Relaxed crystal structures

TaFe3 (P-4m2), relaxed in r2SCAN:
{"group": "P-4m2", "cell": {"a": 4.801, "c": 6.831}, "sites": [["Fe", "1a", 0, 0, 0], ["Ta", "1c", 0.5, 0.5, 0.5], ["Ta", "2g", 0, 0.5, 0.238], ["Fe", "4j", 0.2494, 0, 0.374], ["Fe", "4k", 0.2489, 0.5, 0.8758]]}

Ta2Fe3Al (P63/mmc), relaxed in r2SCAN:
{"group": "P6_3/mmc", "cell": {"a": 4.847, "c": 8.059}, "sites": [["Ta", "4f", "1/3", "2/3", 0.0639], ["Al", "2a", 0, 0, 0], ["Fe", "6h", 0.828, 0.656, 0.25]]}

TaFe3 (Fm-3m), relaxed in r2SCAN:
{"group": "Fm-3m", "cell": {"a": 5.915}, "sites": [["Ta", "4a", 0, 0, 0], ["Fe", "4b", 0.5, 0.5, 0.5], ["Fe", "8c", 0.25, 0.25, 0.25]]}

TaFe2Ru (F-43m), relaxed in r2SCAN:
{"group": "F-43m", "cell": {"a": 6.038}, "sites": [["Ta", "4a", 0, 0, 0], ["Fe", "4b", 0.5, 0.5, 0.5], ["Fe", "4c", 0.25, 0.25, 0.25], ["Ru", "4d", 0.75, 0.75, 0.75]]}

TaFe2Ir (F-43m), relaxed in r2SCAN:
{"group": "F-43m", "cell": {"a": 6.092}, "sites": [["Ta", "4a", 0, 0, 0], ["Fe", "4b", 0.5, 0.5, 0.5], ["Fe", "4c", 0.25, 0.25, 0.25], ["Ir", "4d", 0.75, 0.75, 0.75]]}

TaMnFe2 (Fm-3m), relaxed in r2SCAN:
{"group": "Fm-3m", "cell": {"a": 5.932}, "sites": [["Ta", "4a", 0, 0, 0], ["Mn", "4b", 0.5, 0.5, 0.5], ["Fe", "8c", 0.25, 0.25, 0.25]]}

TaFe3 (P3m1), relaxed in r2SCAN:
{"group": "P3m1", "cell": {"a": 4.821, "c": 7.852}, "sites": [["Fe", "1b", "1/3", "2/3", 0.06], ["Ta", "1b", "1/3", "2/3", 0.4309], ["Ta", "1c", "2/3", "1/3", 0.5648], ["Ta", "1c", "2/3", "1/3", 0.9482], ["Fe", "1a", 0, 0, 0.0033], ["Fe", "1a", 0, 0, 0.5045], ["Fe", "3d", 0.8313, 0.1687, 0.2507], ["Fe", "3d", 0.17, 0.83, 0.7543]]}

TaFe3 (P63/mmc), relaxed in r2SCAN:
{"group": "P6_3/mmc", "cell": {"a": 5.149, "c": 4.542}, "sites": [["Ta", "2c", "1/3", "2/3", 0.25], ["Fe", "6h", 0.8384, 0.6768, 0.25]]}
